Relaxed structures from a DFT study of interstitial H near the interface of amorphous HfO2 on amorphous InGaZn4O7

They can include metastable forms and reference structures, such as a clean host or a free molecule. Learned potentials proposed many of the starting structures, and made any amorphous part.

A periodic cell (Ga11HHf40In11O157Zn44, net moment 1 μB), relaxed in r2SCAN:
264
Lattice="11 0 0 0 11 0 0 0 26.5684" pbc="T T T"
O 4.407 8.623 0.096
O 2.962 6.479 0.635
O 10.956 7.117 0.562
In 1.439 2.54 0.837
O 6.796 8.977 0.874
O 9.725 9.488 0.881
Zn 0.147 10.796 1.041
Zn 7.333 7.108 1.101
O 6.169 5.547 1.303
Zn 5.886 1.815 1.422
Zn 2.85 8.38 1.353
O 1.308 4.503 1.476
O 1.86 9.974 1.461
O 5.176 10.992 1.482
In 8.001 10.526 1.561
Zn 4.399 5.968 1.927
O 10.82 1.587 2
Zn 3.329 0.094 2.076
Zn 10.178 7.918 2.196
O 7.755 1.453 2.302
Zn 5.554 9.184 2.439
O 2.59 1.86 2.468
O 5.332 3.263 2.562
O 8.862 4.128 2.67
Zn 6.885 4.352 2.689
Ga 9.262 2.364 2.767
O 8.415 7.253 2.781
O 4.271 7.826 2.778
Zn 1.448 5.187 3.235
O 3.432 5.467 3.631
O 7.051 9.962 3.556
Zn 0.938 1.851 3.696
O 0.081 6.493 3.679
In 3.695 3.214 3.753
O 10.266 9.142 3.933
O 4 10.569 3.941
In 8.994 5.695 4.127
Zn 5.796 0.264 4.34
O 1.677 3.529 4.43
Ga 3.712 7.15 4.444
Zn 8.203 8.654 4.395
O 9.92 1.862 4.5
O 7.029 4.87 4.609
O 2.196 8.326 4.611
Zn 10.095 10.92 4.707
Ga 0.397 7.912 4.819
O 4.997 2.046 5.034
Ga 2.683 10.073 5.027
O 1.238 0.3 5.06
Zn 6.335 3.35 5.496
O 8.149 7.207 5.685
O 4.988 7.417 5.732
Zn 0.953 4.628 5.923
O 9.955 4.939 5.883
Zn 9.516 3.035 6.103
Zn 6.454 6.101 6.087
O 8.893 10.397 6.129
O 6.032 10.835 6.34
O 2.153 5.984 6.513
Ga 1.166 1.317 6.645
O 10.977 7.9 6.595
Zn 5.737 8.943 6.642
O 7.731 2.418 6.742
Zn 4.657 1.262 6.765
H 3.212 8.576 6.804
O 3.308 9.543 6.803
Ga 7.691 0.515 6.947
O 0.407 2.944 6.942
O 5.335 4.532 6.9
In 9.379 6.566 7.327
O 2.835 1.014 7.381
Zn 10.158 9.548 7.402
Zn 3.656 5.268 7.488
O 0.131 0.246 7.736
O 7.657 5.474 8.024
Zn 1.501 7.188 7.969
In 6.564 3.625 8.439
O 6.362 8.301 8.352
O 5.205 1.986 8.493
Ga 2.576 10.412 8.52
Zn 0.672 3.909 8.707
O 10.889 5.742 8.705
O 7.666 0.248 8.755
O 9.383 8.381 8.8
O 1.419 8.995 8.84
O 2.619 4.093 8.932
O 3.433 6.858 8.906
Zn 3.315 2.312 9.23
Ga 0.208 0.964 9.443
Zn 4.618 8.314 9.415
Zn 5.718 0.502 9.614
In 6.747 6.429 9.639
O 4.155 10.206 9.573
O 2.012 0.755 9.845
O 10.678 2.647 9.802
In 7.694 9.33 9.836
O 5.367 4.858 10.06
Zn 8.246 1.336 10.446
O 7.378 3.105 10.427
In 10.933 8.987 10.379
O 10.077 10.924 10.403
In 3.33 5.458 10.492
Ga 10.321 5.946 10.459
O 6.043 7.991 10.848
O 8.473 6.132 10.875
O 4.083 2.06 11.056
O 0.549 7.142 11.104
O 6.877 10.982 11.108
Zn 5.597 3.309 11.396
O 8.942 8.894 11.54
In 3.338 10.969 11.545
Zn 8.441 4.269 11.63
O 10.441 4.568 11.702
Zn 10.774 2.639 11.772
O 1.587 9.784 11.927
O 2.284 4.577 12.105
O 3.732 6.859 12.142
Zn 2.093 7.941 12.179
O 9.083 1.619 12.311
Zn 9.403 10.659 12.284
Zn 2.749 2.653 12.41
Zn 8.327 7.387 12.563
Ga 5.18 7.941 12.575
O 4.715 9.727 12.597
O 1.015 1.818 12.971
Zn 6.375 10.784 12.965
Zn 0.572 5.452 13.078
O 5.147 4.002 13.181
O 6.567 7.029 13.417
O 3.716 0.93 13.477
O 8.191 4.117 13.559
Zn 3.492 5.124 13.625
Zn 1.056 10.866 13.699
O 6.546 1.622 13.796
O 1.403 7.12 13.789
Ga 8.276 2.287 13.886
O 9.571 6.663 13.887
O 10.221 9.977 13.892
Zn 6.489 5.09 13.968
Zn 10.763 8.127 14.338
O 7.17 9.591 14.295
O 2.953 3.2 14.406
O 10.933 4.267 14.631
Zn 4.086 10.257 14.619
Hf 4.806 2.236 14.691
O 4.53 8.209 14.742
O 2.189 9.721 14.886
Hf 1.134 2.689 14.986
O 9.331 1.532 15.194
Hf 9.284 5.256 15.342
O 3.113 5.752 15.447
Hf 2.59 7.711 15.429
Hf 8.753 10.324 15.384
Hf 6.517 7.844 15.536
O 0.991 0.854 15.608
O 7.267 5.891 15.611
O 4.767 0.685 16.031
O 5.104 3.762 16.052
O 8.481 8.34 16.116
O 8.197 3.752 16.227
O 0.657 7.941 16.168
O 7.537 0.467 16.54
O 10.256 9.995 16.637
O 1.83 3.311 16.812
Hf 1.319 10.272 16.872
O 5.388 6.568 17.02
O 5.89 9.1 17.023
Hf 3.388 4.626 17.125
O 9.821 6.018 17.123
Hf 8.735 2.065 17.233
O 2.91 8.777 17.196
Hf 6.604 4.716 17.377
Hf 10.109 8.024 17.473
Hf 5.852 0.069 17.67
O 1.956 0.69 18.092
O 10.252 3.51 18.067
Hf 4.476 7.922 18.193
O 10.166 1.026 18.295
O 7.25 2.87 18.339
O 2.974 6.224 18.315
Hf 0.914 2.297 18.512
O 4.892 4.272 18.507
O 7.691 5.818 18.744
O 0.343 9.381 18.655
O 8.755 8.663 18.916
O 7.508 0.295 19.002
O 4.736 9.876 18.975
O 5.093 1.488 19.208
O 2.321 3.794 19.218
Hf 9.574 5.105 19.183
O 0.279 6.826 19.311
Hf 9.368 10.6 19.567
O 5.634 7.406 19.829
Hf 4.192 3.223 20.087
Hf 1.847 5.667 20.078
Hf 7.215 1.986 20.32
Hf 7.663 7.67 20.281
O 8.653 3.637 20.385
Hf 1.076 8.768 20.383
O 0.635 1.99 20.517
O 2.758 7.562 20.61
O 2.4 10.303 20.578
Hf 4.36 10.967 20.562
O 10.951 4.662 20.739
O 8.992 1.119 20.845
O 8.988 6.396 20.934
O 5.9 3.412 21.108
O 10.882 10.338 21.056
O 3.337 1.664 21.19
O 3.574 4.994 21.192
O 8.353 9.51 21.285
O 6.17 0.512 21.427
Hf 10.019 2.738 21.567
Hf 4.692 7.367 21.665
Hf 1.585 0.715 21.843
O 4.722 9.432 21.885
O 6.72 7.964 22.147
O 10.956 7.975 22.067
O 1.407 5.935 22.313
Hf 10.222 5.887 22.465
O 5.739 5.875 22.646
O 7.856 2.527 22.661
Hf 6.615 10.018 22.692
O 10.838 1.143 22.948
O 1.73 3.237 22.94
Hf 9.896 9.863 22.853
Hf 6.543 4.062 22.968
O 1.624 9.716 23.018
Hf 2.949 4.663 23.134
O 10.306 3.935 23.208
O 8.28 5.479 23.431
O 3.569 7.303 23.359
Hf 1.536 7.701 23.47
O 4.623 3.475 23.624
O 8.289 10.881 23.551
O 2.359 0.988 23.788
O 8.841 8.261 23.786
Hf 7.12 7.068 24.089
O 5.726 0.593 24.23
Hf 0.54 2.463 24.483
O 10.959 6.711 24.489
O 6.068 8.884 24.482
Hf 7.763 1.506 24.637
Hf 4.059 1.883 24.849
O 2.461 5.68 24.843
O 10.773 9.675 24.752
Zn 9.143 4.139 24.902
O 7.186 3.575 24.965
Hf 1.837 10.427 25.012
O 9.547 2.096 25.104
O 5.607 6.109 25.248
O 2.137 8.403 25.297
Hf 3.926 7.159 25.447
O 2.396 2.917 25.579
Hf 9.848 8.094 25.653
O 3.663 0.026 25.764
O 10.991 4.099 25.753
O 8.193 6.983 25.91
O 0.814 0.886 26.048
Hf 5.576 10.193 26.025
O 7.305 0.386 26.295
Zn 5.917 4.397 26.256
O 5.11 2.607 26.368
Hf 1.094 5.652 26.394

A periodic cell (Ga11HHf40In11O157Zn44, charge -1), relaxed in r2SCAN:
264
Lattice="11 0 0 0 11 0 0 0 26.5684" pbc="T T T"
O 4.426 8.619 0.006
O 2.978 6.453 0.595
O 10.956 7.112 0.56
In 1.472 2.538 0.85
O 6.806 8.997 0.847
O 9.724 9.491 0.879
Zn 0.12 10.821 1.04
Zn 7.336 7.125 1.103
Zn 2.861 8.386 1.248
O 6.191 5.548 1.281
O 1.887 10 1.253
Zn 5.862 1.821 1.44
O 1.318 4.509 1.452
O 5.161 10.997 1.468
In 8.008 10.544 1.566
Zn 4.397 5.899 1.878
O 10.835 1.592 2.004
Zn 3.312 0.052 2.116
Zn 10.157 7.923 2.198
O 7.759 1.484 2.27
Zn 5.583 9.217 2.421
O 2.603 1.838 2.481
O 5.295 3.312 2.521
O 4.295 7.841 2.625
O 8.868 4.138 2.664
Zn 6.888 4.346 2.686
Ga 9.271 2.373 2.772
O 8.4 7.274 2.776
Zn 1.454 5.219 3.201
O 7.055 9.984 3.546
O 3.431 5.506 3.612
Zn 0.959 1.81 3.713
O 0.08 6.498 3.69
In 3.697 3.221 3.768
O 10.295 9.165 3.906
O 3.963 10.464 3.945
In 8.975 5.714 4.119
Ga 3.837 7.235 4.294
Zn 5.743 0.218 4.372
O 1.665 3.546 4.388
O 9.931 1.863 4.501
Zn 8.184 8.719 4.486
O 7.014 4.859 4.603
O 2.239 8.229 4.698
Zn 10.126 10.926 4.731
Ga 0.39 7.946 4.805
O 4.973 2.034 5.025
O 1.265 0.273 5.092
Ga 2.737 10.003 5.194
Zn 6.317 3.339 5.502
O 5.041 7.423 5.627
O 8.198 7.191 5.666
Zn 0.841 4.527 5.849
O 9.917 4.922 5.877
H 2.307 6.536 5.988
Zn 9.47 3.01 6.114
Zn 6.47 6.133 6.07
O 8.878 10.33 6.094
O 5.999 10.825 6.342
O 2.092 5.853 6.641
O 0.035 7.88 6.605
Ga 1.15 1.319 6.656
O 7.71 2.372 6.73
Zn 4.621 1.231 6.775
Zn 5.332 8.984 6.762
Ga 7.665 0.452 6.925
O 5.353 4.555 6.909
O 3.394 9.661 6.888
O 0.365 2.945 6.957
In 9.393 6.566 7.33
Zn 10.178 9.535 7.407
O 2.8 1.186 7.453
O 0.066 0.272 7.724
Zn 3.736 5.223 7.664
O 7.694 5.45 8.035
Zn 1.477 7.257 8.155
O 6.288 8.265 8.334
In 6.61 3.59 8.42
O 5.213 1.986 8.498
Ga 2.63 10.408 8.477
O 7.66 0.218 8.742
Zn 0.654 3.905 8.72
O 10.921 5.765 8.72
O 9.377 8.376 8.799
O 3.364 6.842 8.947
O 1.382 9.067 8.892
O 2.601 4.109 8.964
Zn 3.297 2.304 9.215
Ga 0.215 0.947 9.444
Zn 4.579 8.302 9.433
Zn 5.723 0.497 9.607
In 6.728 6.416 9.612
O 4.164 10.205 9.621
O 10.685 2.636 9.815
In 7.66 9.306 9.811
O 2.006 0.72 9.856
O 5.332 4.863 10.054
Zn 8.256 1.327 10.428
O 7.372 3.097 10.438
In 10.901 9.015 10.42
O 10.05 10.954 10.422
Ga 10.306 5.956 10.467
In 3.307 5.445 10.556
O 8.456 6.135 10.879
O 6.026 7.978 10.852
O 4.047 2.083 11.061
O 0.54 7.154 11.11
O 6.885 10.982 11.113
Zn 5.577 3.307 11.376
O 8.916 8.897 11.54
In 3.318 10.97 11.539
Zn 8.429 4.266 11.63
O 10.427 4.572 11.708
Zn 10.76 2.635 11.776
O 1.563 9.792 11.969
O 2.252 4.581 12.159
O 3.713 6.863 12.179
Zn 2.076 7.95 12.194
O 9.069 1.631 12.33
Zn 9.342 10.666 12.29
Zn 2.733 2.651 12.424
Zn 8.306 7.38 12.552
Ga 5.173 7.947 12.564
O 4.698 9.728 12.618
O 0.998 1.825 12.994
Zn 6.361 10.791 12.96
Zn 0.556 5.457 13.087
O 5.135 4.001 13.185
O 6.548 7.04 13.431
O 3.714 0.938 13.483
O 8.183 4.128 13.572
Zn 3.486 5.118 13.656
Zn 1.032 10.869 13.703
O 6.54 1.623 13.816
O 1.379 7.132 13.807
Ga 8.266 2.297 13.895
O 9.551 6.673 13.891
O 10.192 9.989 13.898
Zn 6.476 5.096 13.962
Zn 10.739 8.14 14.338
O 7.145 9.601 14.31
O 2.944 3.199 14.431
O 10.921 4.277 14.648
Zn 4.072 10.263 14.619
Hf 4.799 2.238 14.697
O 4.51 8.219 14.779
O 2.175 9.738 14.907
Hf 1.117 2.693 14.993
O 9.32 1.547 15.211
Hf 9.268 5.262 15.34
Hf 2.573 7.721 15.436
Hf 8.732 10.334 15.388
O 3.096 5.762 15.466
Hf 6.501 7.851 15.538
O 0.968 0.864 15.628
O 7.252 5.896 15.614
O 4.755 0.693 16.045
O 5.097 3.77 16.062
O 8.468 8.346 16.116
O 8.188 3.762 16.243
O 0.638 7.964 16.176
O 7.52 0.483 16.542
O 10.231 10.008 16.648
O 1.821 3.312 16.821
Hf 1.299 10.277 16.877
O 5.385 6.574 17.03
O 5.884 9.108 17.033
Hf 3.381 4.623 17.131
O 9.809 6.026 17.125
Hf 8.727 2.07 17.244
O 2.886 8.777 17.215
Hf 6.597 4.727 17.381
Hf 10.09 8.032 17.472
Hf 5.843 0.077 17.674
O 1.955 0.684 18.102
O 10.251 3.514 18.071
Hf 4.466 7.932 18.193
O 10.167 1.034 18.299
O 2.97 6.224 18.319
O 7.246 2.888 18.353
Hf 0.913 2.294 18.513
O 4.889 4.282 18.514
O 0.319 9.391 18.666
O 7.689 5.837 18.756
O 8.737 8.675 18.911
O 7.515 0.315 19
O 4.726 9.883 18.981
O 5.083 1.491 19.207
O 2.324 3.793 19.216
Hf 9.579 5.111 19.181
O 0.279 6.831 19.306
Hf 9.371 10.604 19.573
O 5.629 7.41 19.822
Hf 4.192 3.222 20.086
Hf 1.846 5.671 20.073
Hf 7.224 2 20.328
Hf 7.662 7.659 20.265
O 8.661 3.65 20.39
Hf 1.078 8.775 20.382
O 0.647 1.988 20.518
O 2.761 7.566 20.608
O 2.404 10.305 20.605
Hf 4.362 10.972 20.57
O 10.961 4.664 20.728
O 9.002 1.131 20.842
O 9.001 6.405 20.93
O 5.899 3.422 21.104
O 10.891 10.345 21.063
O 3.347 1.667 21.21
O 3.567 4.987 21.191
O 8.363 9.519 21.28
O 6.178 0.52 21.418
Hf 10.036 2.747 21.562
Hf 4.699 7.375 21.658
Hf 1.589 0.723 21.869
O 4.741 9.436 21.881
O 6.734 7.962 22.128
O 10.972 7.982 22.06
O 1.41 5.934 22.305
Hf 10.223 5.897 22.467
O 7.847 2.535 22.648
O 5.741 5.883 22.624
Hf 6.649 10.017 22.666
O 10.83 1.147 22.948
O 1.711 3.203 22.914
Hf 9.922 9.871 22.866
Hf 6.539 4.073 22.965
Hf 2.925 4.631 23.116
O 1.611 9.723 23.056
O 10.305 3.947 23.199
O 8.281 5.485 23.421
O 3.581 7.338 23.354
Hf 1.546 7.703 23.47
O 8.306 10.889 23.541
O 4.618 3.479 23.611
O 2.339 0.983 23.821
O 8.867 8.258 23.771
Hf 7.138 7.081 24.08
O 5.74 0.613 24.217
Hf 0.535 2.451 24.495
O 10.96 6.714 24.48
O 6.125 8.91 24.454
Hf 7.761 1.508 24.628
Hf 4.062 1.885 24.843
O 2.452 5.677 24.802
O 10.763 9.697 24.779
Zn 9.145 4.143 24.893
O 7.193 3.578 24.954
O 9.546 2.103 25.098
Hf 1.845 10.418 25.078
O 5.627 6.097 25.219
O 2.115 8.371 25.311
Hf 3.939 7.127 25.414
O 2.401 2.935 25.572
O 3.689 0.033 25.743
O 10.987 4.109 25.735
Hf 9.855 8.101 25.658
O 8.194 6.999 25.902
O 0.807 0.914 26.049
Hf 5.598 10.202 26.002
O 7.322 0.39 26.282
Zn 5.941 4.389 26.257
O 5.117 2.605 26.357
Hf 1.094 5.655 26.37

A periodic cell (Ga11HHf40In11O157Zn44, charge -1), relaxed in r2SCAN:
264
Lattice="11 0 0 0 11 0 0 0 26.5684" pbc="T T T"
O 4.407 8.618 0.065
O 2.962 6.466 0.622
O 10.947 7.113 0.555
In 1.43 2.55 0.838
O 6.781 8.979 0.876
O 9.712 9.484 0.879
Zn 0.111 10.814 1.037
Zn 7.323 7.113 1.104
O 6.161 5.551 1.29
Zn 2.857 8.38 1.339
O 1.875 9.994 1.278
Zn 5.863 1.819 1.435
O 1.293 4.513 1.467
O 5.168 10.992 1.466
In 7.989 10.524 1.573
Zn 4.389 5.947 1.931
Zn 3.311 0.094 2.044
O 10.801 1.593 1.99
Zn 10.163 7.911 2.197
O 7.733 1.461 2.289
O 2.573 1.851 2.461
O 5.292 3.287 2.534
Zn 5.539 9.187 2.451
O 8.844 4.134 2.652
Zn 6.865 4.35 2.685
Ga 9.241 2.37 2.764
O 8.396 7.259 2.778
O 4.247 7.824 2.757
Zn 1.427 5.191 3.232
O 3.413 5.466 3.62
O 7.035 9.966 3.554
Zn 0.917 1.854 3.696
O 0.062 6.504 3.66
In 3.677 3.212 3.762
O 10.258 9.149 3.917
O 3.982 10.564 3.908
In 8.977 5.697 4.121
Zn 5.778 0.269 4.34
O 1.651 3.536 4.413
Ga 3.688 7.147 4.436
Zn 8.197 8.669 4.412
O 9.902 1.866 4.492
O 7.012 4.869 4.596
O 2.18 8.337 4.58
Zn 10.086 10.925 4.705
Ga 0.385 7.918 4.81
O 4.99 2.047 5.024
Ga 2.678 10.078 5.024
O 1.226 0.302 5.051
Zn 6.333 3.349 5.504
O 8.136 7.205 5.681
O 4.979 7.421 5.706
Zn 0.947 4.635 5.916
O 9.95 4.944 5.872
Zn 9.511 3.039 6.104
Zn 6.439 6.103 6.076
O 8.875 10.374 6.113
O 6.018 10.836 6.334
O 2.157 5.994 6.49
Ga 1.157 1.32 6.639
O 10.973 7.901 6.587
Zn 5.733 8.939 6.629
O 7.727 2.412 6.736
Zn 4.65 1.271 6.765
H 3.21 8.566 6.791
O 3.305 9.534 6.792
Ga 7.685 0.509 6.934
O 0.404 2.952 6.938
O 5.334 4.537 6.901
In 9.375 6.565 7.322
O 2.826 1.001 7.37
Zn 10.154 9.549 7.395
Zn 3.647 5.265 7.48
O 0.103 0.26 7.726
O 7.67 5.462 8.027
Zn 1.497 7.188 7.961
O 6.358 8.293 8.339
In 6.572 3.616 8.437
O 5.192 1.987 8.498
Ga 2.577 10.411 8.515
O 7.661 0.245 8.746
Zn 0.666 3.912 8.701
O 10.896 5.751 8.706
O 9.385 8.386 8.8
O 1.412 9.002 8.834
O 2.614 4.094 8.929
O 3.418 6.859 8.901
Zn 3.309 2.314 9.232
Ga 0.203 0.968 9.435
Zn 4.615 8.31 9.39
Zn 5.722 0.489 9.594
In 6.744 6.42 9.628
O 4.153 10.203 9.574
O 2.008 0.757 9.839
O 10.674 2.651 9.805
In 7.69 9.325 9.827
O 5.359 4.859 10.072
Zn 8.244 1.337 10.439
O 7.374 3.103 10.441
In 10.926 8.989 10.37
O 10.076 10.932 10.407
In 3.322 5.459 10.487
Ga 10.32 5.948 10.458
O 6.037 7.993 10.837
O 8.47 6.137 10.881
O 4.066 2.068 11.069
O 0.539 7.148 11.12
O 6.877 10.985 11.106
Zn 5.589 3.31 11.394
O 8.936 8.899 11.543
In 3.343 10.973 11.542
Zn 8.438 4.271 11.629
O 10.437 4.572 11.709
Zn 10.769 2.639 11.769
O 1.591 9.793 11.938
O 2.276 4.587 12.115
O 3.729 6.856 12.159
Zn 2.092 7.945 12.176
O 9.081 1.621 12.318
Zn 9.395 10.661 12.28
Zn 2.737 2.663 12.411
Ga 5.184 7.943 12.546
Zn 8.324 7.385 12.555
O 4.713 9.725 12.608
O 1.008 1.826 12.983
Zn 6.376 10.786 12.96
Zn 0.579 5.457 13.072
O 5.148 4 13.193
O 6.558 7.041 13.421
O 3.717 0.93 13.49
O 8.194 4.124 13.569
Zn 3.497 5.134 13.623
Zn 1.056 10.87 13.695
O 6.546 1.621 13.808
O 1.398 7.132 13.795
Ga 8.274 2.292 13.884
O 9.56 6.675 13.897
O 10.216 9.988 13.897
Zn 6.489 5.099 13.962
Zn 10.758 8.137 14.33
O 7.158 9.599 14.307
O 2.951 3.205 14.411
O 10.936 4.28 14.642
Zn 4.085 10.259 14.621
Hf 4.804 2.239 14.692
O 4.52 8.221 14.776
O 2.183 9.733 14.9
Hf 1.131 2.696 14.988
O 9.325 1.544 15.202
Hf 9.28 5.261 15.34
Hf 2.584 7.718 15.432
Hf 8.746 10.334 15.383
O 3.109 5.759 15.452
Hf 6.509 7.852 15.535
O 0.982 0.865 15.621
O 7.261 5.898 15.612
O 4.767 0.693 16.043
O 5.101 3.765 16.062
O 8.475 8.349 16.118
O 8.195 3.764 16.241
O 0.648 7.955 16.172
O 7.535 0.475 16.547
O 10.245 10.007 16.642
O 1.833 3.314 16.818
Hf 1.31 10.277 16.872
O 5.385 6.567 17.028
O 5.892 9.102 17.034
Hf 3.39 4.629 17.125
O 9.816 6.025 17.126
Hf 8.733 2.071 17.237
O 2.897 8.777 17.209
Hf 6.601 4.723 17.379
Hf 10.098 8.032 17.468
Hf 5.85 0.072 17.674
O 1.956 0.687 18.099
O 10.255 3.515 18.068
Hf 4.471 7.927 18.193
O 10.165 1.033 18.3
O 7.247 2.874 18.345
O 2.973 6.223 18.32
Hf 0.916 2.295 18.514
O 4.891 4.277 18.515
O 0.328 9.388 18.659
O 7.69 5.826 18.752
O 8.747 8.666 18.916
O 7.508 0.298 19.007
O 4.728 9.88 18.978
O 5.087 1.488 19.211
O 2.322 3.79 19.223
Hf 9.577 5.109 19.182
O 0.282 6.831 19.315
Hf 9.369 10.601 19.571
O 5.631 7.409 19.827
Hf 4.191 3.221 20.088
Hf 1.847 5.666 20.079
Hf 7.219 1.99 20.325
Hf 7.662 7.665 20.277
O 8.658 3.641 20.385
Hf 1.073 8.766 20.38
O 0.642 1.985 20.518
O 2.757 7.563 20.615
O 2.4 10.299 20.596
Hf 4.359 10.966 20.568
O 10.956 4.662 20.732
O 8.997 1.124 20.844
O 8.993 6.399 20.934
O 5.899 3.415 21.107
O 10.885 10.338 21.061
O 3.341 1.661 21.205
O 3.572 4.991 21.194
O 8.358 9.512 21.284
O 6.172 0.513 21.424
Hf 10.029 2.741 21.563
Hf 4.694 7.368 21.664
Hf 1.586 0.713 21.861
O 4.728 9.432 21.886
O 6.724 7.964 22.14
O 10.963 7.977 22.062
O 1.407 5.93 22.311
Hf 10.221 5.892 22.47
O 5.744 5.876 22.632
O 7.849 2.53 22.655
Hf 6.628 10.018 22.685
O 10.831 1.145 22.945
O 1.724 3.217 22.927
Hf 9.909 9.864 22.861
Hf 6.541 4.064 22.969
O 1.612 9.719 23.046
Hf 2.937 4.647 23.129
O 10.306 3.939 23.201
O 8.281 5.48 23.43
O 3.576 7.311 23.36
Hf 1.542 7.701 23.468
O 8.297 10.885 23.544
O 4.621 3.474 23.617
O 2.338 0.98 23.814
O 8.85 8.258 23.776
Hf 7.122 7.071 24.085
O 5.734 0.596 24.22
Hf 0.538 2.451 24.486
O 10.956 6.712 24.48
O 6.092 8.891 24.472
Hf 7.758 1.502 24.637
Hf 4.056 1.881 24.844
O 2.455 5.672 24.828
O 10.761 9.687 24.771
Zn 9.145 4.136 24.897
O 7.187 3.575 24.962
O 9.543 2.099 25.098
Hf 1.836 10.416 25.067
O 5.609 6.1 25.229
O 2.122 8.377 25.301
Hf 3.925 7.141 25.442
O 2.4 2.921 25.576
O 10.992 4.1 25.742
Hf 9.844 8.097 25.656
O 3.679 0.028 25.751
O 8.184 6.995 25.907
O 0.798 0.905 26.045
Hf 5.585 10.19 26.02
O 7.32 0.37 26.284
Zn 5.92 4.392 26.259
O 5.117 2.598 26.355
Hf 1.091 5.656 26.386
